Relaxed structures from a DFT study of an adatom of S on free-standing monolayer 2H-WSe2

They can include metastable forms and reference structures, such as a clean host or a free molecule. Learned potentials proposed many of the starting structures, and made any amorphous part.

A slab (SSe72W36, charge +2), relaxed in r2SCAN+rVV10:
109
Lattice="19.7951 0 0 -9.8975 17.143 0 0 0 19" pbc="T T F"
Se 3.324 1.9 6.842
Se 16.474 1.898 6.843
Se -1.648 4.781 6.849
Se -8.238 16.175 6.842
Se 8.241 16.177 6.843
Se 0 1.911 6.901
Se 6.602 1.904 6.868
Se 9.897 1.909 6.867
Se 13.195 1.905 6.867
Se 1.651 4.779 6.85
Se 4.952 4.77 6.866
Se 8.254 4.764 6.868
Se 11.543 4.763 6.868
Se 14.843 4.77 6.865
Se -3.303 7.623 6.869
Se 0 7.627 6.874
Se 3.306 7.624 6.87
Se 6.597 7.621 6.869
Se 9.897 7.626 6.866
Se 13.2 7.622 6.869
Se -4.947 10.482 6.869
Se -1.645 10.478 6.872
Se 1.647 10.476 6.872
Se 4.947 10.482 6.869
Se 8.251 10.475 6.868
Se 11.546 10.473 6.867
Se -6.591 13.327 6.865
Se -3.299 13.331 6.87
Se 0 13.338 6.871
Se 3.302 13.333 6.87
Se 6.594 13.326 6.865
Se 9.897 13.334 6.868
Se -4.947 16.194 6.871
Se -1.643 16.19 6.868
Se 1.645 16.188 6.868
Se 4.947 16.193 6.871
W 3.282 0.007 8.528
W 6.608 -0.002 8.535
W 9.899 0.009 8.537
W 13.189 0 8.535
W 16.512 0.004 8.529
W 1.716 2.882 8.513
W 4.948 2.862 8.53
W 8.247 2.858 8.536
W 11.548 2.856 8.536
W 14.851 2.863 8.529
W 18.08 2.886 8.513
W -3.292 5.713 8.531
W 0.002 5.715 8.537
W 3.292 5.716 8.532
W 6.604 5.714 8.535
W 9.899 5.725 8.536
W 13.192 5.715 8.534
W -4.948 8.58 8.537
W -1.655 8.572 8.539
W 1.656 8.57 8.54
W 4.951 8.581 8.538
W 8.246 8.571 8.537
W 11.549 8.569 8.536
W -3.295 11.426 8.539
W 0.002 11.437 8.54
W 3.296 11.428 8.539
W 6.601 11.425 8.536
W 9.899 11.432 8.534
W 13.194 11.426 8.536
W -8.237 14.288 8.529
W -4.948 14.287 8.535
W -1.653 14.286 8.538
W 1.654 14.284 8.538
W 4.953 14.288 8.535
W 8.237 14.29 8.529
W 9.901 17.085 8.51
Se -0.002 1.922 10.08
Se 3.308 1.905 10.206
Se 6.596 1.906 10.2
Se 9.898 1.91 10.206
Se 13.201 1.907 10.2
Se 16.489 1.904 10.205
Se -1.65 4.763 10.207
Se 1.653 4.76 10.207
Se 4.95 4.767 10.199
Se 8.253 4.764 10.203
Se 11.545 4.762 10.203
Se 14.845 4.767 10.199
Se -3.304 7.616 10.204
Se 0 7.621 10.205
Se 3.306 7.618 10.205
Se 6.597 7.619 10.204
Se 9.897 7.625 10.207
Se 13.2 7.62 10.203
Se -4.949 10.482 10.207
Se -1.646 10.477 10.208
Se 1.648 10.476 10.208
Se 4.949 10.482 10.207
Se 8.253 10.477 10.204
Se 11.544 10.475 10.204
Se -6.596 13.332 10.202
Se -3.302 13.334 10.206
Se 0 13.34 10.207
Se 3.305 13.335 10.206
Se 6.598 13.331 10.203
Se 9.897 13.34 10.194
Se -8.252 16.186 10.203
Se -4.955 16.199 10.195
Se -1.645 16.191 10.206
Se 1.648 16.19 10.206
Se 4.955 16.199 10.196
Se 8.255 16.188 10.203
S -0.005 1.96 12.158

A slab (SSe72W36, charge +2, net moment 2 μB), relaxed in r2SCAN+rVV10:
109
Lattice="19.7951 0 0 -9.8975 17.143 0 0 0 19" pbc="T T F"
Se 3.318 1.899 6.843
Se 16.478 1.899 6.844
Se -1.654 4.78 6.844
Se 1.655 4.78 6.844
Se -8.233 16.177 6.843
Se 8.234 16.177 6.843
Se 0 1.904 6.901
Se 6.605 1.905 6.867
Se 9.898 1.903 6.867
Se 13.191 1.905 6.867
Se 4.953 4.764 6.865
Se 8.251 4.762 6.868
Se 11.545 4.762 6.868
Se 14.843 4.764 6.866
Se -3.302 7.624 6.867
Se 0 7.621 6.872
Se 3.303 7.623 6.867
Se 6.6 7.621 6.868
Se 9.898 7.618 6.865
Se 13.196 7.621 6.868
Se -4.947 10.476 6.867
Se -1.649 10.478 6.87
Se 1.65 10.478 6.87
Se 4.948 10.476 6.867
Se 8.247 10.473 6.868
Se 11.549 10.473 6.868
Se -6.595 13.328 6.866
Se -3.297 13.332 6.87
Se 0 13.333 6.87
Se 3.298 13.332 6.87
Se 6.596 13.328 6.866
Se 9.898 13.328 6.865
Se -4.946 16.189 6.871
Se -1.647 16.189 6.87
Se 1.648 16.189 6.87
Se 4.947 16.189 6.871
W 3.289 0.005 8.53
W 6.602 0.002 8.536
W 9.898 0.001 8.538
W 13.194 0.001 8.536
W 16.506 0.005 8.53
W 1.709 2.891 8.511
W 4.948 2.852 8.529
W 8.252 2.856 8.536
W 11.544 2.856 8.536
W 14.848 2.852 8.529
W 18.087 2.891 8.512
W -3.294 5.715 8.53
W 0 5.702 8.531
W 3.295 5.715 8.529
W 6.601 5.715 8.534
W 9.898 5.718 8.536
W 13.196 5.715 8.534
W -4.95 8.574 8.536
W -1.652 8.573 8.536
W 1.654 8.572 8.536
W 4.95 8.574 8.536
W 8.252 8.569 8.536
W 11.544 8.569 8.536
W -6.596 11.425 8.536
W -3.3 11.427 8.538
W 0 11.429 8.539
W 3.301 11.427 8.538
W 6.597 11.426 8.536
W 9.898 11.426 8.533
W -8.244 14.289 8.529
W -4.948 14.282 8.536
W -1.648 14.285 8.539
W 1.649 14.285 8.539
W 4.95 14.282 8.536
W 8.245 14.288 8.529
W 9.898 17.074 8.511
Se 0.001 1.904 10.078
Se 3.303 1.907 10.205
Se 6.599 1.907 10.201
Se 9.898 1.905 10.207
Se 13.197 1.907 10.202
Se 16.493 1.907 10.205
Se -1.653 4.763 10.205
Se 1.654 4.763 10.205
Se 4.949 4.762 10.197
Se 8.249 4.762 10.203
Se 11.547 4.762 10.203
Se 14.847 4.761 10.197
Se -3.301 7.617 10.202
Se 0.001 7.613 10.198
Se 3.302 7.617 10.202
Se 6.6 7.619 10.203
Se 9.898 7.619 10.207
Se 13.196 7.619 10.203
Se -4.949 10.476 10.207
Se -1.649 10.475 10.206
Se 1.65 10.475 10.206
Se 4.95 10.476 10.206
Se 8.249 10.475 10.202
Se 11.547 10.475 10.203
Se -6.6 13.332 10.201
Se -3.299 13.333 10.206
Se 0.001 13.333 10.208
Se 3.3 13.333 10.206
Se 6.601 13.332 10.201
Se 9.898 13.333 10.196
Se -8.248 16.186 10.205
Se -4.953 16.193 10.197
Se -1.65 16.191 10.206
Se 1.651 16.191 10.206
Se 4.954 16.193 10.198
Se 8.249 16.186 10.205
S 0 1.904 12.157

A slab (SSe72W36, charge +1, net moment 1 μB), relaxed in r2SCAN+rVV10:
109
Lattice="19.7951 0 0 -9.8975 17.143 0 0 0 19" pbc="T T F"
Se -0.003 1.921 6.844
Se 3.301 1.924 6.844
Se -6.588 13.321 6.843
Se 9.886 13.318 6.841
Se -4.929 16.183 6.842
Se 8.227 16.186 6.84
Se 6.602 1.908 6.863
Se 9.9 1.904 6.864
Se 13.193 1.906 6.864
Se 16.494 1.909 6.863
Se -1.654 4.768 6.863
Se 1.65 4.767 6.868
Se 4.952 4.766 6.864
Se 8.247 4.764 6.865
Se 11.548 4.764 6.864
Se 14.846 4.763 6.864
Se -3.297 7.622 6.866
Se 0.001 7.619 6.868
Se 3.297 7.621 6.868
Se 6.598 7.622 6.866
Se 9.898 7.617 6.864
Se 13.196 7.618 6.865
Se -4.944 10.47 6.863
Se -1.65 10.476 6.867
Se 1.651 10.478 6.868
Se 4.948 10.474 6.866
Se 8.243 10.471 6.863
Se 11.548 10.476 6.865
Se -3.296 13.333 6.868
Se 0.002 13.331 6.866
Se 3.295 13.332 6.866
Se 6.598 13.334 6.868
Se -8.247 16.193 6.897
Se -1.646 16.19 6.864
Se 1.65 16.191 6.865
Se 4.943 16.189 6.863
W 3.358 0.03 8.509
W 6.597 -0.002 8.526
W 9.898 -0.001 8.531
W 13.197 0.001 8.531
W 19.737 0.026 8.508
W -1.643 2.862 8.526
W 1.648 2.852 8.527
W 4.944 2.858 8.526
W 8.252 2.858 8.529
W 11.546 2.861 8.531
W 14.843 2.857 8.529
W -3.301 5.718 8.532
W -0.004 5.713 8.533
W 3.304 5.716 8.533
W 6.598 5.718 8.532
W 9.898 5.712 8.531
W 13.198 5.714 8.531
W -1.647 8.572 8.534
W 1.649 8.574 8.535
W 4.948 8.57 8.534
W 8.25 8.57 8.532
W 11.546 8.571 8.53
W 14.845 8.568 8.532
W -6.588 11.432 8.526
W -3.302 11.427 8.532
W -0.001 11.427 8.535
W 3.302 11.429 8.534
W 6.598 11.427 8.531
W 9.89 11.43 8.526
W 11.544 14.227 8.509
W -4.959 14.289 8.525
W -1.644 14.287 8.532
W 1.649 14.288 8.533
W 4.943 14.286 8.53
W 8.261 14.292 8.523
W 6.597 17.14 8.525
Se -8.244 16.199 10.078
Se -0.004 1.903 10.198
Se 3.301 1.906 10.199
Se 6.599 1.906 10.192
Se 9.899 1.905 10.197
Se 13.195 1.906 10.197
Se 16.497 1.906 10.19
Se -1.653 4.762 10.198
Se 1.65 4.759 10.195
Se 4.952 4.76 10.197
Se 8.247 4.762 10.197
Se 11.548 4.764 10.199
Se 14.847 4.76 10.197
Se -3.299 7.621 10.2
Se 0.001 7.617 10.201
Se 3.298 7.619 10.201
Se 6.6 7.621 10.199
Se 9.899 7.618 10.198
Se 13.194 7.619 10.198
Se -4.949 10.473 10.198
Se -1.652 10.477 10.201
Se 1.651 10.479 10.201
Se 4.951 10.476 10.2
Se 8.247 10.475 10.197
Se 11.548 10.479 10.19
Se -6.602 13.33 10.198
Se -3.303 13.338 10.192
Se 0.001 13.333 10.201
Se 3.298 13.334 10.2
Se 6.605 13.339 10.19
Se 9.899 13.329 10.198
Se -4.944 16.191 10.199
Se -1.651 16.193 10.196
Se 1.651 16.193 10.199
Se 4.949 16.191 10.195
Se 8.242 16.193 10.198
S -8.238 16.218 12.16

A slab (SSe72W36), relaxed in r2SCAN+rVV10:
109
Lattice="19.7951 0 0 -9.8975 17.143 0 0 0 19" pbc="T T F"
Se -0.004 1.922 6.837
Se 3.304 1.922 6.838
Se -6.585 13.321 6.838
Se 9.885 13.321 6.838
Se -4.931 16.185 6.838
Se 8.231 16.186 6.837
Se 6.599 1.905 6.859
Se 9.899 1.905 6.858
Se 13.196 1.905 6.857
Se 16.495 1.905 6.858
Se -1.651 4.767 6.856
Se 1.65 4.764 6.862
Se 4.951 4.767 6.856
Se 8.249 4.762 6.858
Se 11.547 4.762 6.859
Se 14.846 4.763 6.857
Se -3.298 7.62 6.86
Se 0.001 7.621 6.86
Se 3.299 7.621 6.86
Se 6.598 7.62 6.861
Se 9.898 7.618 6.858
Se 13.197 7.618 6.858
Se -4.944 10.472 6.857
Se -1.648 10.476 6.86
Se 1.65 10.476 6.863
Se 4.948 10.476 6.86
Se 8.245 10.472 6.857
Se 11.548 10.475 6.859
Se -3.297 13.332 6.862
Se 0.002 13.332 6.86
Se 3.298 13.332 6.86
Se 6.597 13.332 6.862
Se -8.247 16.19 6.891
Se -1.643 16.189 6.857
Se 1.65 16.189 6.86
Se 4.943 16.189 6.856
W 3.351 0.029 8.504
W 9.898 0.001 8.524
W 13.197 0.001 8.524
W 19.744 0.029 8.504
W 1.65 2.848 8.517
W -1.644 2.862 8.519
W 4.943 2.862 8.519
W 8.25 2.858 8.522
W 11.547 2.856 8.523
W 14.845 2.858 8.522
W -3.3 5.714 8.524
W -0.003 5.716 8.524
W 3.303 5.716 8.524
W 6.6 5.714 8.524
W 9.897 5.714 8.523
W 13.198 5.714 8.523
W -4.949 8.57 8.524
W -1.648 8.572 8.526
W 1.65 8.57 8.527
W 4.948 8.572 8.526
W 8.249 8.571 8.524
W 11.548 8.569 8.522
W -6.59 11.431 8.519
W -3.299 11.425 8.524
W 0 11.429 8.527
W 3.3 11.429 8.527
W 6.599 11.425 8.524
W 9.891 11.431 8.519
W 11.548 14.227 8.504
W -4.956 14.29 8.518
W -1.646 14.287 8.524
W 1.65 14.284 8.526
W 4.946 14.287 8.524
W 8.256 14.29 8.517
W -3.297 17.135 8.519
W 6.597 17.135 8.519
Se -8.248 16.191 10.075
Se -0.004 1.906 10.189
Se 3.303 1.906 10.19
Se 6.597 1.904 10.182
Se 9.898 1.905 10.189
Se 13.197 1.905 10.189
Se 16.498 1.904 10.181
Se -1.651 4.762 10.189
Se 1.65 4.756 10.183
Se 4.95 4.762 10.189
Se 8.249 4.761 10.189
Se 11.548 4.762 10.188
Se 14.846 4.761 10.189
Se -3.299 7.618 10.189
Se 0 7.618 10.192
Se 3.3 7.618 10.192
Se 6.599 7.619 10.189
Se 9.899 7.619 10.189
Se 13.196 7.619 10.189
Se -4.949 10.475 10.189
Se -1.65 10.476 10.192
Se 1.65 10.476 10.191
Se 4.95 10.477 10.192
Se 8.249 10.475 10.189
Se 11.548 10.478 10.182
Se -6.598 13.329 10.19
Se -3.304 13.336 10.184
Se 0 13.334 10.192
Se 3.301 13.334 10.192
Se 6.604 13.336 10.183
Se 9.898 13.329 10.19
Se -4.945 16.193 10.19
Se -1.648 16.191 10.189
Se 1.65 16.191 10.189
Se 4.948 16.191 10.189
Se 8.245 16.193 10.19
S -8.25 16.191 12.163

A slab (SSe72W36), relaxed in r2SCAN+rVV10:
109
Lattice="19.7951 0 0 -9.8975 17.143 0 0 0 19" pbc="T T F"
Se -0.005 1.921 6.838
Se 3.303 1.921 6.839
Se -6.586 13.319 6.839
Se 9.884 13.319 6.839
Se -4.931 16.184 6.839
Se 8.23 16.184 6.839
Se 6.599 1.904 6.86
Se 9.898 1.903 6.859
Se 13.195 1.903 6.859
Se 16.495 1.904 6.86
Se -1.652 4.766 6.858
Se 1.649 4.763 6.863
Se 4.95 4.766 6.858
Se 8.248 4.761 6.859
Se 11.547 4.76 6.861
Se 14.845 4.761 6.859
Se -3.298 7.618 6.862
Se 0 7.619 6.862
Se 3.298 7.62 6.862
Se 6.597 7.618 6.862
Se 9.897 7.616 6.86
Se 13.197 7.616 6.86
Se -4.945 10.47 6.858
Se -1.648 10.474 6.862
Se 1.649 10.475 6.865
Se 4.947 10.474 6.862
Se 8.244 10.47 6.858
Se 11.547 10.473 6.861
Se -3.297 13.331 6.863
Se 0.001 13.33 6.862
Se 3.298 13.331 6.862
Se 6.596 13.331 6.863
Se -8.248 16.189 6.892
Se -1.644 16.188 6.858
Se 1.649 16.188 6.862
Se 4.942 16.188 6.858
W 3.351 0.028 8.505
W 9.898 -0.001 8.526
W 13.196 -0.001 8.526
W 19.743 0.029 8.505
W 1.649 2.846 8.518
W -1.644 2.861 8.52
W 4.943 2.862 8.52
W 8.249 2.857 8.524
W 11.547 2.855 8.525
W 14.844 2.857 8.524
W -0.004 5.715 8.526
W 3.302 5.715 8.526
W 6.599 5.713 8.526
W 9.897 5.713 8.525
W 13.197 5.713 8.525
W 16.495 5.713 8.526
W -1.649 8.57 8.528
W 1.649 8.569 8.529
W 4.947 8.571 8.528
W 8.248 8.569 8.526
W 11.547 8.567 8.524
W 14.846 8.569 8.526
W -6.591 11.429 8.521
W -3.299 11.423 8.526
W -0.001 11.427 8.529
W 3.299 11.428 8.529
W 6.598 11.424 8.526
W 9.89 11.429 8.521
W 11.547 14.225 8.506
W -4.957 14.289 8.519
W -1.647 14.286 8.526
W 1.649 14.283 8.528
W 4.945 14.286 8.526
W 8.255 14.289 8.519
W -3.297 17.134 8.52
W 6.596 17.134 8.52
Se -8.248 16.19 10.075
Se -0.004 1.905 10.191
Se 3.303 1.905 10.191
Se 6.596 1.902 10.183
Se 9.897 1.904 10.191
Se 13.197 1.904 10.191
Se 16.497 1.902 10.183
Se -1.651 4.761 10.191
Se 1.649 4.755 10.185
Se 4.95 4.761 10.191
Se 8.248 4.76 10.19
Se 11.547 4.76 10.19
Se 14.846 4.76 10.191
Se -3.3 7.617 10.191
Se 0 7.617 10.194
Se 3.299 7.617 10.194
Se 6.599 7.617 10.191
Se 9.898 7.617 10.191
Se 13.196 7.617 10.191
Se -4.949 10.473 10.191
Se -1.65 10.475 10.194
Se 1.649 10.475 10.194
Se 4.949 10.475 10.194
Se 8.248 10.473 10.191
Se 11.547 10.476 10.184
Se -6.598 13.327 10.191
Se -3.304 13.335 10.185
Se -0.001 13.332 10.194
Se 3.3 13.333 10.194
Se 6.603 13.335 10.185
Se 9.897 13.328 10.191
Se -4.945 16.191 10.191
Se -1.649 16.19 10.191
Se 1.649 16.19 10.191
Se 4.947 16.19 10.191
Se 8.244 16.192 10.191
S -8.248 16.19 12.162

A slab (SSe72W36), relaxed in HSE06:
109
Lattice="19.7233 0 0 -9.8616 17.0809 0 0 0 19" pbc="T T F"
Se -0.004 1.913 6.838
Se 3.291 1.914 6.838
Se -6.563 13.274 6.838
Se 9.85 13.273 6.838
Se -4.915 16.128 6.837
Se 8.203 16.128 6.838
Se 6.574 1.898 6.856
Se 9.862 1.898 6.853
Se 13.148 1.898 6.853
Se 16.435 1.898 6.856
Se -1.645 4.75 6.853
Se 1.644 4.746 6.859
Se 8.218 4.745 6.853
Se 11.505 4.745 6.855
Se 14.792 4.745 6.853
Se 4.932 4.75 6.853
Se -3.286 7.592 6.856
Se 0.001 7.593 6.856
Se 3.287 7.593 6.856
Se 6.573 7.592 6.856
Se 9.861 7.591 6.853
Se 13.149 7.591 6.853
Se -4.927 10.434 6.853
Se -1.642 10.438 6.856
Se 1.644 10.438 6.858
Se 4.93 10.438 6.856
Se 8.214 10.434 6.853
Se 11.506 10.438 6.856
Se -3.286 13.284 6.858
Se 0.001 13.284 6.856
Se 3.286 13.284 6.856
Se 6.573 13.285 6.859
Se -8.218 16.131 6.889
Se -1.638 16.13 6.852
Se 1.643 16.131 6.856
Se 4.925 16.131 6.853
W 3.335 0.027 8.503
W 9.862 0.001 8.516
W 13.148 0.001 8.516
W 19.676 0.027 8.502
W 1.643 2.838 8.513
W 8.22 2.848 8.515
W 11.505 2.846 8.515
W 14.79 2.848 8.514
W -1.639 2.852 8.513
W 4.925 2.853 8.513
W -3.288 5.693 8.516
W -0.003 5.695 8.517
W 3.29 5.695 8.517
W 6.575 5.693 8.516
W 9.861 5.694 8.515
W 13.149 5.694 8.515
W -4.931 8.539 8.516
W -1.642 8.541 8.518
W 1.644 8.539 8.519
W 4.93 8.541 8.518
W 8.219 8.54 8.516
W 11.505 8.538 8.515
W -6.567 11.389 8.513
W -3.287 11.383 8.517
W -0.001 11.387 8.519
W 3.288 11.388 8.519
W 6.575 11.384 8.517
W 9.854 11.389 8.513
W -4.938 14.238 8.512
W -1.641 14.235 8.517
W 1.644 14.233 8.518
W 4.928 14.236 8.517
W 8.225 14.239 8.513
W 11.505 14.179 8.503
W -3.285 17.073 8.513
W 6.572 17.074 8.513
Se -8.218 16.132 10.074
Se -0.005 1.901 10.182
Se 3.292 1.901 10.181
Se 6.573 1.897 10.172
Se 9.861 1.898 10.178
Se 13.149 1.898 10.178
Se 16.437 1.897 10.172
Se -1.645 4.746 10.178
Se 1.644 4.74 10.174
Se 4.932 4.746 10.179
Se 8.219 4.744 10.178
Se 11.505 4.744 10.176
Se 14.792 4.744 10.178
Se -3.288 7.591 10.178
Se 0 7.591 10.181
Se 3.287 7.591 10.181
Se 6.575 7.591 10.178
Se 9.862 7.591 10.178
Se 13.148 7.591 10.178
Se -4.93 10.436 10.179
Se -1.644 10.438 10.18
Se 1.644 10.438 10.18
Se 4.931 10.439 10.181
Se 8.218 10.436 10.179
Se 11.506 10.439 10.172
Se -6.573 13.28 10.181
Se -3.291 13.287 10.173
Se 0 13.285 10.18
Se 3.288 13.285 10.18
Se 6.578 13.288 10.173
Se 9.861 13.28 10.181
Se -4.925 16.134 10.181
Se -1.642 16.132 10.178
Se 1.643 16.132 10.178
Se 4.929 16.133 10.178
Se 8.213 16.134 10.181
S -8.22 16.136 12.163

A slab (SSe72W36, charge -1, net moment 1 μB), relaxed in r2SCAN+rVV10:
109
Lattice="19.7951 0 0 -9.8975 17.143 0 0 0 19" pbc="T T F"
Se -8.249 16.189 6.71
Se 0 1.898 6.765
Se 3.299 1.897 6.765
Se 6.598 1.903 6.766
Se 9.897 1.902 6.768
Se 13.197 1.902 6.769
Se 16.496 1.903 6.766
Se -1.648 4.76 6.767
Se 1.649 4.755 6.768
Se 4.946 4.761 6.767
Se 8.247 4.761 6.768
Se 11.547 4.76 6.769
Se 14.847 4.76 6.768
Se -3.298 7.618 6.77
Se 0 7.617 6.77
Se 3.298 7.617 6.77
Se 6.597 7.618 6.77
Se 9.897 7.618 6.769
Se 13.197 7.618 6.769
Se -4.948 10.477 6.767
Se -1.65 10.475 6.77
Se 1.649 10.475 6.771
Se 4.948 10.475 6.77
Se 8.246 10.477 6.767
Se 11.547 10.474 6.766
Se -6.604 13.335 6.765
Se -3.305 13.335 6.769
Se -0.001 13.331 6.77
Se 3.3 13.331 6.77
Se 6.603 13.335 6.769
Se 9.902 13.334 6.766
Se -4.955 16.192 6.765
Se -1.651 16.186 6.767
Se 1.649 16.188 6.77
Se 4.95 16.187 6.767
Se 8.253 16.191 6.766
W 6.602 0.002 8.43
W 16.493 0.001 8.431
W 1.649 2.849 8.43
W 4.954 2.857 8.43
W 8.247 2.855 8.431
W 11.547 2.855 8.433
W 14.847 2.855 8.432
W 18.141 2.857 8.431
W -3.297 5.712 8.433
W 0.002 5.711 8.433
W 3.297 5.711 8.433
W 6.596 5.712 8.433
W 9.897 5.713 8.433
W 13.197 5.713 8.433
W -4.948 8.572 8.433
W -1.649 8.57 8.434
W 1.649 8.57 8.435
W 4.948 8.57 8.434
W 8.247 8.572 8.433
W 11.547 8.571 8.432
W -3.3 11.43 8.434
W 0 11.427 8.435
W 3.299 11.427 8.435
W 6.598 11.43 8.434
W 9.898 11.422 8.431
W 13.195 11.422 8.431
W -8.248 14.324 8.423
W -4.955 14.288 8.43
W -1.652 14.283 8.433
W 1.649 14.283 8.434
W 4.951 14.283 8.434
W 8.254 14.288 8.431
W -9.864 17.122 8.422
W -6.634 17.122 8.422
W -0.002 17.139 8.433
W 3.301 17.139 8.433
Se 0 1.892 10.096
Se 3.299 1.892 10.096
Se 6.597 1.902 10.096
Se 9.896 1.903 10.097
Se 13.198 1.903 10.097
Se 16.497 1.902 10.096
Se -1.647 4.757 10.098
Se 1.649 4.75 10.097
Se 4.946 4.757 10.098
Se 8.247 4.759 10.097
Se 11.547 4.76 10.097
Se 14.847 4.759 10.097
Se -3.3 7.617 10.097
Se 0 7.615 10.099
Se 3.299 7.615 10.099
Se 6.598 7.617 10.097
Se 9.898 7.618 10.097
Se 13.196 7.618 10.097
Se -4.95 10.479 10.099
Se -1.651 10.476 10.099
Se 1.649 10.475 10.099
Se 4.95 10.476 10.099
Se 8.249 10.478 10.099
Se 11.547 10.476 10.097
Se -6.608 13.338 10.096
Se -3.309 13.337 10.097
Se -0.002 13.332 10.099
Se 3.301 13.332 10.099
Se 6.607 13.337 10.098
Se 9.907 13.338 10.096
Se -8.249 16.191 10.126
Se -4.959 16.195 10.096
Se -1.654 16.188 10.098
Se 1.649 16.189 10.097
Se 4.953 16.188 10.098
Se 8.258 16.194 10.096
S -8.255 16.201 12.29

A slab (SSe72W36, charge -1, net moment 1 μB), relaxed in r2SCAN+rVV10:
109
Lattice="19.7951 0 0 -9.8975 17.143 0 0 0 19" pbc="T T F"
Se -0.006 1.923 6.837
Se 3.3 1.92 6.839
Se -6.586 13.32 6.838
Se 9.883 13.321 6.842
Se -4.935 16.184 6.84
Se 8.23 16.185 6.842
Se 6.596 1.903 6.858
Se 9.894 1.904 6.855
Se 13.193 1.904 6.854
Se 16.494 1.905 6.858
Se -1.653 4.766 6.856
Se 1.648 4.762 6.861
Se 4.947 4.766 6.857
Se 8.246 4.76 6.855
Se 11.544 4.761 6.857
Se 14.844 4.762 6.856
Se -3.299 7.62 6.855
Se -0.002 7.621 6.858
Se 3.297 7.619 6.856
Se 6.595 7.618 6.858
Se 9.895 7.617 6.854
Se 13.195 7.618 6.857
Se -4.947 10.471 6.857
Se -1.65 10.475 6.859
Se 1.647 10.475 6.861
Se 4.945 10.475 6.859
Se 8.242 10.47 6.858
Se 11.547 10.475 6.859
Se -3.3 13.332 6.863
Se -0.002 13.332 6.857
Se 3.295 13.332 6.859
Se 6.596 13.332 6.86
Se -8.252 16.189 6.908
Se -1.647 16.187 6.857
Se 1.647 16.189 6.858
Se 4.941 16.189 6.857
W 3.356 0.033 8.508
W 9.896 0.001 8.52
W 13.191 0.002 8.519
W 19.733 0.041 8.508
W 1.646 2.847 8.517
W -1.644 2.861 8.516
W 4.941 2.859 8.517
W 8.246 2.856 8.518
W 11.545 2.853 8.518
W 14.841 2.856 8.517
W -3.302 5.719 8.519
W -0.004 5.717 8.52
W 3.298 5.719 8.52
W 6.599 5.713 8.519
W 9.893 5.715 8.518
W 13.195 5.714 8.518
W -4.947 8.567 8.52
W -1.653 8.57 8.521
W 1.649 8.568 8.521
W 4.944 8.569 8.521
W 8.247 8.566 8.519
W 11.543 8.568 8.518
W -6.592 11.432 8.518
W -3.299 11.424 8.521
W -0.004 11.431 8.522
W 3.298 11.428 8.522
W 6.594 11.428 8.52
W 9.89 11.43 8.517
W 11.551 14.212 8.509
W -4.96 14.288 8.518
W -1.647 14.283 8.521
W 1.644 14.283 8.521
W 4.946 14.283 8.52
W 8.25 14.287 8.517
W -3.301 17.135 8.518
W 6.595 17.137 8.517
Se -8.253 16.189 10.066
Se -0.007 1.913 10.191
Se 3.301 1.909 10.189
Se 6.595 1.903 10.178
Se 9.894 1.905 10.182
Se 13.194 1.905 10.182
Se 16.495 1.905 10.176
Se -1.654 4.763 10.181
Se 1.648 4.758 10.178
Se 4.947 4.763 10.182
Se 8.246 4.759 10.182
Se 11.545 4.761 10.179
Se 14.844 4.761 10.18
Se -3.3 7.618 10.185
Se -0.002 7.619 10.184
Se 3.297 7.618 10.186
Se 6.596 7.617 10.182
Se 9.896 7.617 10.183
Se 13.194 7.618 10.181
Se -4.95 10.472 10.183
Se -1.651 10.474 10.185
Se 1.648 10.475 10.183
Se 4.946 10.475 10.184
Se 8.245 10.472 10.181
Se 11.546 10.475 10.177
Se -6.596 13.324 10.192
Se -3.304 13.334 10.179
Se -0.002 13.332 10.187
Se 3.297 13.333 10.184
Se 6.599 13.334 10.18
Se 9.892 13.326 10.188
Se -4.945 16.191 10.19
Se -1.65 16.189 10.182
Se 1.647 16.19 10.182
Se 4.943 16.191 10.181
Se 8.238 16.19 10.187
S -8.253 16.192 12.163
